Relaxed structures from a DFT study of an adlayer of MeCp on Si-terminated ZrSi2(021) (axes c < a < b)

They can include metastable forms and reference structures, such as a clean host or a free molecule. Learned potentials proposed many of the starting structures, and made any amorphous part.

A slab (C36H42Si60Zr30), relaxed in rev-vdW-DF2 with the first 50 atoms held:
168
Lattice="12.395 0 0 -1.3933 12.3164 0 0 0 27.5" pbc="T T F"
Si 7.082 2.377 6
Si 4.324 4.841 6
Si 1.566 7.304 6
Si 11.204 9.767 6
Si 8.446 12.23 6
Si 2.045 2.289 6.352
Si 11.682 4.753 6.352
Si 8.925 7.216 6.352
Si 6.167 9.679 6.352
Si 3.409 12.143 6.352
Zr 0.223 0.25 7.045
Zr 9.861 2.713 7.045
Zr 7.103 5.177 7.045
Zr 4.345 7.64 7.045
Zr 1.588 10.103 7.045
Zr 7.454 0.019 7.301
Zr 4.696 2.482 7.301
Zr 1.939 4.946 7.301
Zr -0.819 7.409 7.301
Zr 8.818 9.872 7.301
Si 2.875 0.443 7.993
Si 0.117 2.906 7.993
Si 9.754 5.369 7.993
Si 6.997 7.833 7.993
Si 4.239 10.296 7.993
Si 10.233 0.355 8.345
Si 7.476 2.818 8.345
Si 4.718 5.282 8.345
Si 1.96 7.745 8.345
Si -0.797 10.208 8.345
Si 5.992 1.158 9.291
Si 3.235 3.621 9.291
Si 0.477 6.085 9.291
Si 10.114 8.548 9.291
Si 7.357 11.011 9.291
Si 0.956 1.07 9.642
Si 10.593 3.533 9.642
Si 7.835 5.997 9.642
Si 5.078 8.46 9.642
Si 2.32 10.923 9.642
Zr 8.771 1.494 10.335
Zr 6.014 3.957 10.335
Zr 3.256 6.421 10.335
Zr 0.499 8.884 10.335
Zr 10.136 11.347 10.335
Zr 3.607 1.263 10.591
Zr 0.849 3.726 10.591
Zr 10.487 6.189 10.591
Zr 7.729 8.653 10.591
Zr 4.971 11.116 10.591
Si 11.442 1.72 11.271
Si 8.689 4.171 11.272
Si 5.928 6.637 11.284
Si 3.171 9.099 11.279
Si 0.415 11.565 11.277
Si 6.359 1.576 11.609
Si 3.592 4.035 11.619
Si 0.844 6.487 11.625
Si 10.489 8.952 11.602
Si 7.727 11.425 11.6
Si 9.014 7.305 12.548
Si 3.482 12.231 12.547
Si 2.111 2.389 12.571
Si 11.77 4.863 12.571
Si 6.257 9.764 12.555
Si 9.434 2.292 13.103
Si 6.68 4.736 13.1
Si 3.935 7.214 13.09
Si 1.191 9.677 13.079
Si 10.814 12.15 13.073
Zr 7.583 0.157 13.538
Zr 8.963 10.015 13.532
Zr 4.811 2.618 13.561
Zr 2.055 5.088 13.585
Zr -0.68 7.555 13.559
Zr 9.427 4.983 13.833
Zr 2.516 0.072 13.893
Zr -0.264 2.565 13.854
Zr 6.672 7.436 13.895
Zr 3.912 9.915 13.894
Si 10.251 0.41 14.405
Si 4.721 5.315 14.431
Si 1.964 7.783 14.439
Si -0.787 10.257 14.393
Si 7.49 2.858 14.458
Si 5.151 0.187 14.842
Si 9.309 7.579 14.849
Si 6.566 10.053 14.849
Si 2.334 2.658 14.894
Si -0.454 5.114 15.095
H 7.34 6.588 16.044
H 4.614 9.193 16.024
H 1.684 11.733 16.087
H 10.054 11.918 16.236
C 10.684 0.407 16.31
H 8.567 1.935 16.344
H 5.87 4.448 16.32
C 5.381 5.44 16.296
C 2.639 8.07 16.263
H 0.376 9.513 16.296
C -0.213 10.454 16.256
C 7.826 2.762 16.401
H 3.156 7.092 16.35
C 3.592 9.192 16.443
C 6.33 6.562 16.485
C 0.675 11.614 16.524
H -0.171 2.043 16.725
H 6.005 1.498 16.941
H 9.334 4.381 16.934
C 11.304 1.543 17.045
H 7.546 11.427 17
H 11.334 4.147 17.142
C -0.356 5.005 17.131
C 6.668 2.312 17.221
H 1.578 3.811 17.22
C 8.411 3.868 17.206
H 10.541 7.663 17.203
C 8.218 12.253 17.227
C 4.436 5.585 17.416
C 1.698 8.228 17.383
C -1.164 10.472 17.39
H 10.399 9.779 17.507
H 3.584 4.931 17.581
C 5.98 7.281 17.607
H 0.843 7.581 17.552
C 3.262 9.896 17.583
H 4.902 11.299 17.598
C 0.946 4.564 17.69
H 9.45 6.363 17.657
H 7.672 8.61 17.665
C 0.306 12.214 17.706
H 3.142 1.5 17.752
C 10.356 6.897 17.979
C 11.552 6.024 18.121
H 6.122 9.373 18.087
H 3.344 11.97 18.123
C 4.8 6.664 18.175
C 6.714 8.447 18.18
C 2.088 9.285 18.159
C 3.982 11.07 18.154
C -0.83 11.489 18.237
C 10.699 1.679 18.269
C 9.637 0.688 18.358
C 2.352 1.058 18.379
C 6.619 3.05 18.361
C 7.709 4.015 18.373
H 1.615 1.846 18.608
C 1.174 5.203 18.872
H 10.135 7.422 18.922
C 0.061 6.084 19.147
H 4.272 7.031 19.058
H 1.575 9.642 19.053
H 8.973 0.581 19.218
H 5.889 2.943 19.165
H 11.927 3.197 19.211
H 4.238 10.905 19.214
H 11.045 11.748 19.16
H 2.799 0.756 19.342
H 6.911 8.304 19.255
C 11.047 2.575 19.411
C 7.96 4.929 19.531
H 2.045 5.076 19.517
H 7.29 5.804 19.494
H 8.994 5.291 19.562
H 10.203 3.238 19.658
H -0.023 6.742 20.014
H 11.249 1.974 20.314
H 7.752 4.408 20.479

A slab (C36H42Si60Zr30), relaxed in rev-vdW-DF2 with the first 50 atoms held:
168
Lattice="12.395 0 0 -1.3933 12.3164 0 0 0 27.5" pbc="T T F"
Si 7.082 2.377 6
Si 4.324 4.841 6
Si 1.566 7.304 6
Si 11.204 9.767 6
Si 8.446 12.23 6
Si 2.045 2.289 6.352
Si 11.682 4.753 6.352
Si 8.925 7.216 6.352
Si 6.167 9.679 6.352
Si 3.409 12.143 6.352
Zr 0.223 0.25 7.045
Zr 9.861 2.713 7.045
Zr 7.103 5.177 7.045
Zr 4.345 7.64 7.045
Zr 1.588 10.103 7.045
Zr 7.454 0.019 7.301
Zr 4.696 2.482 7.301
Zr 1.939 4.946 7.301
Zr -0.819 7.409 7.301
Zr 8.818 9.872 7.301
Si 2.875 0.443 7.993
Si 0.117 2.906 7.993
Si 9.754 5.369 7.993
Si 6.997 7.833 7.993
Si 4.239 10.296 7.993
Si 10.233 0.355 8.345
Si 7.476 2.818 8.345
Si 4.718 5.282 8.345
Si 1.96 7.745 8.345
Si -0.797 10.208 8.345
Si 5.992 1.158 9.291
Si 3.235 3.621 9.291
Si 0.477 6.085 9.291
Si 10.114 8.548 9.291
Si 7.357 11.011 9.291
Si 0.956 1.07 9.642
Si 10.593 3.533 9.642
Si 7.835 5.997 9.642
Si 5.078 8.46 9.642
Si 2.32 10.923 9.642
Zr 8.771 1.494 10.335
Zr 6.014 3.957 10.335
Zr 3.256 6.421 10.335
Zr 0.499 8.884 10.335
Zr 10.136 11.347 10.335
Zr 3.607 1.263 10.591
Zr 0.849 3.726 10.591
Zr 10.487 6.189 10.591
Zr 7.729 8.653 10.591
Zr 4.971 11.116 10.591
Si 11.442 1.72 11.271
Si 8.689 4.171 11.272
Si 5.928 6.637 11.284
Si 3.171 9.099 11.279
Si 0.415 11.565 11.278
Si 6.359 1.576 11.609
Si 3.592 4.035 11.619
Si 0.844 6.488 11.625
Si 10.489 8.952 11.602
Si 7.727 11.425 11.601
Si 9.014 7.305 12.548
Si 3.482 12.231 12.547
Si 2.111 2.389 12.571
Si 11.77 4.863 12.571
Si 6.257 9.765 12.555
Si 9.434 2.292 13.102
Si 6.68 4.736 13.1
Si 3.936 7.214 13.09
Si 1.191 9.677 13.08
Si 10.815 12.15 13.073
Zr 7.583 0.158 13.539
Zr 8.963 10.016 13.532
Zr 4.812 2.619 13.561
Zr 2.055 5.088 13.585
Zr -0.679 7.556 13.559
Zr 9.427 4.984 13.833
Zr 2.517 0.072 13.894
Zr -0.264 2.565 13.854
Zr 6.673 7.436 13.896
Zr 3.913 9.915 13.894
Si 10.252 0.41 14.406
Si 4.721 5.315 14.432
Si 1.964 7.784 14.44
Si -0.787 10.257 14.394
Si 7.492 2.859 14.459
Si 5.152 0.187 14.842
Si 9.31 7.579 14.849
Si 6.567 10.054 14.849
Si 2.334 2.658 14.893
Si -0.453 5.114 15.096
H 7.341 6.582 16.042
H 4.616 9.193 16.024
H 1.686 11.732 16.087
H 10.058 11.921 16.235
C 10.687 0.409 16.31
H 8.585 1.951 16.342
H 5.866 4.445 16.322
C 5.38 5.439 16.298
C 2.64 8.072 16.264
H 0.375 9.514 16.298
C -0.212 10.457 16.258
C 7.835 2.769 16.401
H 3.156 7.093 16.35
C 3.594 9.193 16.443
C 6.331 6.559 16.484
C 0.677 11.615 16.524
H -0.171 2.047 16.726
H 6.029 1.484 16.941
H 9.325 4.404 16.936
C 11.304 1.546 17.045
H 7.55 11.426 17.001
H 11.331 4.15 17.143
C -0.355 5.005 17.132
C 6.682 2.306 17.222
H 1.575 3.803 17.219
C 8.408 3.881 17.208
H 10.555 7.668 17.205
C 8.221 12.254 17.228
C 4.436 5.589 17.417
C 1.7 8.23 17.384
C -1.163 10.476 17.392
H 10.399 9.785 17.509
H 3.581 4.936 17.584
C 5.983 7.281 17.605
H 0.845 7.583 17.555
C 3.264 9.897 17.583
H 4.907 11.297 17.598
H 3.146 1.502 17.75
C 0.947 4.558 17.689
H 9.458 6.375 17.664
H 7.677 8.608 17.658
C 0.31 12.217 17.706
C 10.368 6.904 17.983
C 11.559 6.024 18.123
H 6.13 9.372 18.087
H 3.35 11.972 18.12
C 4.802 6.668 18.174
C 6.72 8.446 18.176
C 2.091 9.287 18.16
C 3.986 11.071 18.154
C -0.827 11.493 18.238
C 10.698 1.682 18.268
C 9.638 0.69 18.358
C 2.358 1.059 18.379
C 6.625 3.042 18.362
C 7.705 4.019 18.375
H 1.622 1.846 18.612
C 1.178 5.195 18.872
H 10.152 7.432 18.925
C 0.069 6.08 19.148
H 4.276 7.038 19.056
H 1.579 9.645 19.055
H 8.974 0.582 19.218
H 5.896 2.927 19.166
H 11.933 3.191 19.216
H 4.241 10.906 19.214
H 11.049 11.754 19.161
H 2.808 0.755 19.34
H 6.921 8.301 19.251
C 11.041 2.583 19.408
C 7.946 4.932 19.534
H 2.049 5.063 19.516
H 7.252 5.788 19.512
H 10.204 3.26 19.637
H 8.97 5.324 19.554
H -0.011 6.738 20.016
H 11.222 1.987 20.32
H 7.766 4.401 20.482

A slab (C36H42Si60Zr30), relaxed in rev-vdW-DF2 with the first 50 atoms held:
168
Lattice="12.395 0 0 -1.3933 12.3164 0 0 0 27.5" pbc="T T F"
Si 7.082 2.377 6
Si 4.324 4.841 6
Si 1.566 7.304 6
Si 11.204 9.767 6
Si 8.446 12.23 6
Si 2.045 2.289 6.352
Si 11.682 4.753 6.352
Si 8.925 7.216 6.352
Si 6.167 9.679 6.352
Si 3.409 12.143 6.352
Zr 0.223 0.25 7.045
Zr 9.861 2.713 7.045
Zr 7.103 5.177 7.045
Zr 4.345 7.64 7.045
Zr 1.588 10.103 7.045
Zr 7.454 0.019 7.301
Zr 4.696 2.482 7.301
Zr 1.939 4.946 7.301
Zr -0.819 7.409 7.301
Zr 8.818 9.872 7.301
Si 2.875 0.443 7.993
Si 0.117 2.906 7.993
Si 9.754 5.369 7.993
Si 6.997 7.833 7.993
Si 4.239 10.296 7.993
Si 10.233 0.355 8.345
Si 7.476 2.818 8.345
Si 4.718 5.282 8.345
Si 1.96 7.745 8.345
Si -0.797 10.208 8.345
Si 5.992 1.158 9.291
Si 3.235 3.621 9.291
Si 0.477 6.085 9.291
Si 10.114 8.548 9.291
Si 7.357 11.011 9.291
Si 0.956 1.07 9.642
Si 10.593 3.533 9.642
Si 7.835 5.997 9.642
Si 5.078 8.46 9.642
Si 2.32 10.923 9.642
Zr 8.771 1.494 10.335
Zr 6.014 3.957 10.335
Zr 3.256 6.421 10.335
Zr 0.499 8.884 10.335
Zr 10.136 11.347 10.335
Zr 3.607 1.263 10.591
Zr 0.849 3.726 10.591
Zr 10.487 6.189 10.591
Zr 7.729 8.653 10.591
Zr 4.971 11.116 10.591
Si 11.438 1.7 11.248
Si 5.93 6.625 11.249
Si 8.672 4.172 11.255
Si 3.173 9.097 11.278
Si 0.408 11.57 11.262
Si 6.364 1.574 11.649
Si 0.848 6.495 11.632
Si 10.489 8.978 11.646
Si 7.742 11.453 11.647
Si 3.622 4.038 11.65
Si 2.137 2.392 12.577
Si 11.786 4.862 12.594
Si 9.026 7.345 12.608
Si 6.262 9.784 12.564
Si 3.517 12.254 12.615
Si 9.474 2.281 12.991
Si 6.698 4.727 13.012
Si 10.808 12.128 13.037
Si 3.976 7.151 13.059
Si 1.173 9.679 13.09
Zr 7.621 0.177 13.62
Zr 4.831 2.66 13.618
Zr 2.095 5.062 13.6
Zr -0.691 7.554 13.592
Zr 8.944 10.067 13.599
Zr -0.245 2.495 13.824
Zr 9.386 4.981 13.844
Zr 2.508 0.059 13.865
Zr 6.642 7.402 13.862
Zr 3.88 9.896 13.906
Si 2.001 7.738 14.302
Si 7.583 2.891 14.449
Si 10.297 0.511 14.452
Si 4.848 5.367 14.504
Si -0.77 10.319 14.532
Si -0.397 5.088 14.936
Si 6.484 9.989 14.884
Si 5.05 0.122 15.068
Si 2.281 2.57 15.081
Si 9.13 7.479 15.076
H 8.669 4.858 15.92
H 0.754 11.921 16.041
C 8.303 3.786 16.08
C 2.209 7.919 16.242
C -0.146 11.249 16.217
H 12.001 0.514 16.275
H 2.753 10.155 16.255
C 3.069 9.117 16.401
H 10.279 2.749 16.529
H 1.158 7.97 16.564
H 7.877 0.545 16.651
H 6.233 4.468 16.732
H 10.728 8.409 16.736
C -1.295 12.011 16.789
C 5.612 0.651 16.919
H 5.512 1.745 16.861
C 9.286 3.014 16.886
C 2.975 6.833 16.862
C 9.722 7.987 16.907
C 7.134 3.926 17.006
H 2.611 5.812 16.963
C 4.24 8.721 17.01
C 2.214 2.511 17.098
C 6.993 0.189 17.183
H 2.332 1.42 17.207
H 8.559 9.935 17.15
H -0.057 2.618 17.295
C 4.177 7.317 17.323
H 5.069 9.377 17.269
H 1.063 9.664 17.349
C 0.196 10.305 17.325
H 6.211 6.647 17.546
C 8.766 8.936 17.531
C 0.912 3.005 17.606
H 10.295 5.907 17.646
H 4.292 3.165 17.778
C 9.687 6.8 17.796
C 3.215 3.286 17.87
C 10.777 11.504 18.009
C 3.407 12.29 17.957
H 3.727 0.098 18.096
C 8.76 2.732 18.114
C 5.244 6.597 18.073
C 7.416 3.287 18.171
H 4.986 5.543 18.232
C 5.578 11.62 18.222
C -0.686 10.447 18.355
C 1.12 3.98 18.54
C 8.214 8.341 18.625
H 6.442 11.09 18.63
H 9.955 11.841 18.642
C 2.56 4.138 18.707
C 4.213 11.487 18.716
C 8.79 7.012 18.805
H 10.464 1.741 18.984
H 6.744 3.185 19.026
H 0.138 5.835 19.04
H 11.47 4.408 19.055
H 5.401 7.067 19.06
C 9.421 1.99 19.229
C 0.09 4.761 19.289
H 7.46 8.779 19.283
H 3.02 4.847 19.397
H 8.879 1.055 19.451
H 3.975 9.543 19.614
C -0.706 9.662 19.625
H 0.175 9.008 19.704
H 10.787 9.029 19.677
C 3.795 10.607 19.848
H 9.062 5.178 19.895
H 7.403 5.812 19.944
C 8.466 6.099 19.943
H 2.724 10.724 20.066
H 9.422 2.586 20.157
H 0.241 4.68 20.378
H -0.724 10.327 20.503
H 4.362 10.835 20.765
H 8.667 6.592 20.909

A slab (C36H42Si60Zr30), relaxed in rev-vdW-DF2 with the first 50 atoms held:
168
Lattice="12.395 0 0 -1.3933 12.3164 0 0 0 27.5" pbc="T T F"
Si 7.082 2.377 6
Si 4.324 4.841 6
Si 1.566 7.304 6
Si 11.204 9.767 6
Si 8.446 12.23 6
Si 2.045 2.289 6.352
Si 11.682 4.753 6.352
Si 8.925 7.216 6.352
Si 6.167 9.679 6.352
Si 3.409 12.143 6.352
Zr 0.223 0.25 7.045
Zr 9.861 2.713 7.045
Zr 7.103 5.177 7.045
Zr 4.345 7.64 7.045
Zr 1.588 10.103 7.045
Zr 7.454 0.019 7.301
Zr 4.696 2.482 7.301
Zr 1.939 4.946 7.301
Zr -0.819 7.409 7.301
Zr 8.818 9.872 7.301
Si 2.875 0.443 7.993
Si 0.117 2.906 7.993
Si 9.754 5.369 7.993
Si 6.997 7.833 7.993
Si 4.239 10.296 7.993
Si 10.233 0.355 8.345
Si 7.476 2.818 8.345
Si 4.718 5.282 8.345
Si 1.96 7.745 8.345
Si -0.797 10.208 8.345
Si 5.992 1.158 9.291
Si 3.235 3.621 9.291
Si 0.477 6.085 9.291
Si 10.114 8.548 9.291
Si 7.357 11.011 9.291
Si 0.956 1.07 9.642
Si 10.593 3.533 9.642
Si 7.835 5.997 9.642
Si 5.078 8.46 9.642
Si 2.32 10.923 9.642
Zr 8.771 1.494 10.335
Zr 6.014 3.957 10.335
Zr 3.256 6.421 10.335
Zr 0.499 8.884 10.335
Zr 10.136 11.347 10.335
Zr 3.607 1.263 10.591
Zr 0.849 3.726 10.591
Zr 10.487 6.189 10.591
Zr 7.729 8.653 10.591
Zr 4.971 11.116 10.591
Si 5.929 6.639 11.246
Si 11.44 1.715 11.285
Si 8.68 4.17 11.257
Si 3.167 9.099 11.273
Si 0.401 11.568 11.261
Si 6.372 1.576 11.63
Si 3.6 4.028 11.644
Si 0.85 6.489 11.647
Si 10.485 8.977 11.622
Si 7.726 11.424 11.635
Si 2.151 2.405 12.596
Si 11.78 4.87 12.609
Si 9.019 7.327 12.552
Si 6.256 9.79 12.567
Si 3.525 12.26 12.582
Si 9.543 2.318 12.977
Si 6.721 4.781 12.958
Si 10.847 12.164 13.009
Si 3.931 7.242 13.098
Si 1.243 9.633 13.069
Zr 7.62 0.199 13.61
Zr 4.869 2.646 13.636
Zr 2.062 5.073 13.633
Zr -0.694 7.579 13.575
Zr 8.964 10.044 13.621
Zr 2.527 0.072 13.824
Zr 9.403 4.968 13.84
Zr 6.65 7.468 13.832
Zr -0.194 2.545 13.889
Zr 3.91 9.922 13.851
Si 4.77 5.338 14.325
Si 7.505 2.933 14.383
Si -0.736 10.314 14.383
Si 10.325 0.451 14.458
Si 1.992 7.755 14.466
Si 5.131 0.157 14.912
Si 9.24 7.533 14.856
Si 2.386 2.547 15.116
Si -0.463 5.087 15.14
Si 6.427 9.982 15.053
C 6.029 3.528 15.935
C 9.726 10.841 15.895
H 9.003 10.009 16.018
C 5.511 4.939 16.114
H 5.424 2.697 16.326
C 7.499 3.528 16.293
C 11.143 10.624 16.311
C 2.119 8.189 16.37
H 1.66 10.421 16.385
C 9.322 12.186 16.362
C 6.667 5.705 16.618
H 1.095 7.844 16.642
C 7.778 4.93 16.688
H -1.022 9.638 16.747
H 4.618 4.968 16.76
C 2.264 9.612 16.787
H 8.312 12.263 16.79
H 7.768 1.442 16.857
H 6.608 6.759 16.906
H 10.659 7.573 17.032
H 8.744 5.261 17.071
C 11.598 5.496 17.134
H 5.558 9.259 17.085
C 6.444 9.92 17.081
H 3.358 0.201 17.211
C 11.82 0.343 17.224
C 2.623 2.361 17.151
C 8.068 2.445 17.193
H 9.167 2.486 17.193
H 10.675 4.889 17.164
H 3.217 6.392 17.221
C 3.082 7.471 17.24
C -0.928 11.789 17.164
H 1.552 2.17 17.308
H 11.558 2.463 17.447
C 11.37 6.91 17.523
H 8.059 8.373 17.541
C 3.478 1.225 17.554
H 5.383 11.872 17.553
H -0.003 11.885 17.731
C 7.609 9.338 17.778
C 3.149 9.679 17.823
C 6.2 11.193 17.794
C 3.155 3.496 17.938
H 2.716 4.491 17.933
C 11.675 1.557 18.071
C 0.192 5.023 18.122
C 3.659 8.347 18.119
H 7.711 2.582 18.231
H 0.559 4.004 18.183
C 4.428 1.668 18.433
H 3.434 10.58 18.369
C -0.233 7.214 18.592
H 10.763 1.487 18.687
H 0.134 1.702 18.747
C 4.224 3.086 18.687
C 8.028 10.187 18.77
C 7.143 11.341 18.772
H 5.208 1.06 18.896
C 0.525 6.035 18.98
H 6.032 4.19 19.114
H -0.162 8.186 19.085
H 4.947 6.993 19.195
C 4.589 8.031 19.249
H 5.468 8.694 19.258
H 9.656 9.006 19.536
H 9.97 10.759 19.502
H 7.236 12.191 19.452
C 5.074 3.918 19.592
C 9.195 9.994 19.683
H 4.566 4.853 19.868
H 2.264 6.703 20.058
C 1.45 5.968 20.152
H 4.085 8.165 20.221
H 1.895 4.968 20.255
H 5.318 3.378 20.52
H 8.897 10.081 20.74
H 0.915 6.2 21.087

A slab (C42H49Si60Zr30), relaxed in rev-vdW-DF2 with the first 50 atoms held:
181
Lattice="12.395 0 0 -1.3933 12.3164 0 0 0 27.5" pbc="T T F"
Si 7.082 2.377 6
Si 4.324 4.841 6
Si 1.566 7.304 6
Si 11.204 9.767 6
Si 8.446 12.23 6
Si 2.045 2.289 6.352
Si 11.682 4.753 6.352
Si 8.925 7.216 6.352
Si 6.167 9.679 6.352
Si 3.409 12.143 6.352
Zr 0.223 0.25 7.045
Zr 9.861 2.713 7.045
Zr 7.103 5.177 7.045
Zr 4.345 7.64 7.045
Zr 1.588 10.103 7.045
Zr 7.454 0.019 7.301
Zr 4.696 2.482 7.301
Zr 1.939 4.946 7.301
Zr -0.819 7.409 7.301
Zr 8.818 9.872 7.301
Si 2.875 0.443 7.993
Si 0.117 2.906 7.993
Si 9.754 5.369 7.993
Si 6.997 7.833 7.993
Si 4.239 10.296 7.993
Si 10.233 0.355 8.345
Si 7.476 2.818 8.345
Si 4.718 5.282 8.345
Si 1.96 7.745 8.345
Si -0.797 10.208 8.345
Si 5.992 1.158 9.291
Si 3.235 3.621 9.291
Si 0.477 6.085 9.291
Si 10.114 8.548 9.291
Si 7.357 11.011 9.291
Si 0.956 1.07 9.642
Si 10.593 3.533 9.642
Si 7.835 5.997 9.642
Si 5.078 8.46 9.642
Si 2.32 10.923 9.642
Zr 8.771 1.494 10.335
Zr 6.014 3.957 10.335
Zr 3.256 6.421 10.335
Zr 0.499 8.884 10.335
Zr 10.136 11.347 10.335
Zr 3.607 1.263 10.591
Zr 0.849 3.726 10.591
Zr 10.487 6.189 10.591
Zr 7.729 8.653 10.591
Zr 4.971 11.116 10.591
Si 11.446 1.702 11.249
Si 5.921 6.629 11.244
Si 8.681 4.169 11.251
Si 3.165 9.097 11.279
Si 0.411 11.564 11.27
Si 6.376 1.569 11.64
Si 3.624 4.047 11.642
Si 0.837 6.49 11.643
Si 10.481 8.969 11.648
Si 7.745 11.454 11.649
Si 2.159 2.384 12.602
Si 11.795 4.852 12.613
Si 9.015 7.336 12.614
Si 6.258 9.78 12.552
Si 3.525 12.246 12.603
Si 9.467 2.279 13.002
Si 6.686 4.746 13.005
Si 10.821 12.118 13.04
Si 3.943 7.178 13.059
Si 1.159 9.668 13.096
Zr 7.63 0.165 13.634
Zr 4.851 2.663 13.569
Zr 2.091 5.064 13.573
Zr -0.711 7.548 13.597
Zr 8.945 10.057 13.603
Zr -0.263 2.505 13.839
Zr 2.518 0.051 13.863
Zr 9.4 4.969 13.858
Zr 6.623 7.4 13.853
Zr 3.871 9.901 13.895
Si 1.956 7.718 14.347
Si 10.322 0.497 14.432
Si 7.56 2.93 14.426
Si 4.791 5.365 14.447
Si -0.788 10.306 14.566
Si 6.48 9.967 14.869
Si 5.074 0.151 15.03
Si 2.236 2.571 15.074
Si -0.509 5.064 15.113
Si 9.092 7.462 15.084
H 8.91 4.701 15.945
H 8.179 0.537 16.114
C 8.248 3.779 16.087
H 2.441 10.345 16.113
H 0.749 11.877 16.074
H 12.061 0.602 16.169
C 2.126 8.087 16.271
C 2.874 9.364 16.295
C -0.181 11.25 16.262
H 4.069 2.115 16.511
H 6.359 4.973 16.518
H 1.072 8.1 16.567
H 5.945 1.804 16.709
H 1.338 4.834 16.686
C 7.372 0.186 16.768
C 5.989 0.703 16.769
H 9.888 2.354 16.765
H 10.732 8.086 16.816
C -1.294 12.113 16.753
C 3.162 2.633 16.861
C 7.074 4.244 16.889
C 9.647 7.906 16.931
C 4.11 9.123 16.857
C 8.961 2.863 17.019
H 4.11 4.674 17.016
C 0.271 4.924 16.963
C 2.997 7.143 16.968
H -0.174 2.685 17.078
H 4.869 9.874 17.055
H 8.959 10.076 17.069
H 2.721 6.123 17.208
H 6.25 7.134 17.322
C 4.186 7.748 17.28
C 3.53 3.905 17.518
C 8.931 9.077 17.502
C 0.096 10.385 17.458
C -0.213 3.654 17.574
H 0.92 9.692 17.553
H 2.066 0.865 17.824
H 9.707 5.782 17.777
C 6.15 11.671 17.842
C 2.482 1.863 17.933
C 9.325 6.797 17.868
C 5.391 0.118 17.989
C 0.062 5.926 18.038
H 0.322 6.98 17.979
C 5.361 7.162 17.976
C 10.745 11.745 18.011
C 7.106 3.642 18.107
H 7.07 11.144 18.098
C 8.286 2.797 18.204
H 4.373 0.309 18.327
H 5.163 6.143 18.334
C -0.777 10.677 18.463
C 8.286 8.685 18.634
C 4.921 11.642 18.617
H 9.948 12.196 18.605
C 3.111 3.878 18.813
C 11.734 3.908 18.832
H 5.643 7.783 18.84
H 6.359 3.758 18.895
C 8.534 7.265 18.875
C 2.457 2.604 19.079
C -0.458 5.315 19.141
H 9.551 1.402 19.246
H 7.672 9.316 19.28
C 8.665 2.027 19.424
H 11.314 3.177 19.523
H 3.235 4.676 19.549
H 7.841 1.372 19.75
H 4.755 9.765 19.664
C -0.827 10.04 19.813
H 10.644 9.448 19.928
C 4.715 10.849 19.867
H 8.355 5.452 20.013
H 0.033 9.373 19.97
H 6.935 6.513 20.127
C 8.035 6.502 20.059
H 1.405 1.211 20.333
H 8.889 2.709 20.263
H 3.736 11.068 20.317
C 1.882 2.2 20.395
H -0.64 7.03 20.431
C 11.636 5.938 20.465
H -0.824 10.8 20.611
H 5.494 11.063 20.617
H 1.124 2.926 20.732
H 10.607 5.717 20.788
H 8.414 6.94 20.999
H 2.659 2.159 21.176
H -0.087 5.544 21.246
